Relaxed structures from a DFT study of gaseous Pd(hfac); name: (hexafluoroacetylacetonato)palladium

They can include metastable forms and fragments. An ion may have rearranged or come apart. Learned potentials proposed many of the starting structures.

The neutral form of Pd(hfac) (5 C, 6 F, 1 H, 2 O and 1 Pd atoms, doublet), relaxed in ωB97X-D3(BJ):
15
pbc="F F F"
Pd 0.425 -1.623 -2.536
F 2.418 -1.647 1.779
C 2.205 -0.437 1.238
F 3.376 0.028 0.776
F 1.796 0.384 2.219
C 1.186 -0.554 0.076
O 1.608 -1.286 -0.853
C -0.033 0.133 0.202
C -1.073 0.133 -0.742
C -2.343 0.96 -0.418
F -3.421 0.162 -0.413
F -2.282 1.574 0.775
F -2.524 1.903 -1.355
O -1.155 -0.446 -1.854
H -0.183 0.715 1.107

The cation of Pd(hfac) (5 C, 6 F, 1 H, 2 O and 1 Pd atoms, charge +1, singlet), relaxed in ωB97X-D3(BJ):
15
pbc="F F F"
Pd 0.377 -1.576 -2.363
F 2.517 -1.694 1.636
C 2.253 -0.46 1.219
F 3.344 0.077 0.678
F 1.856 0.282 2.248
C 1.142 -0.525 0.129
O 1.487 -1.271 -0.847
C -0.048 0.184 0.285
C -1.058 0.153 -0.675
C -2.372 0.964 -0.467
F -3.401 0.12 -0.477
F -2.342 1.613 0.692
F -2.495 1.837 -1.463
O -1.069 -0.484 -1.779
H -0.192 0.78 1.184

The anion of Pd(hfac) (5 C, 6 F, 1 H, 2 O and 1 Pd atoms, charge -1, singlet), relaxed in ωB97X-D3(BJ):
15
pbc="F F F"
Pd -0.718 -1.259 -2.819
F 0.047 -2.905 2.002
C 0.804 -2.092 1.229
F 1.533 -1.329 2.081
F 1.682 -2.882 0.574
C -0.081 -1.29 0.234
O -0.734 -2.008 -0.538
C -0.017 0.119 0.319
C -0.654 0.963 -0.618
C -0.341 2.482 -0.51
F -1.474 3.217 -0.49
F 0.363 2.837 0.593
F 0.379 2.903 -1.575
O -1.413 0.676 -1.555
H 0.625 0.567 1.073
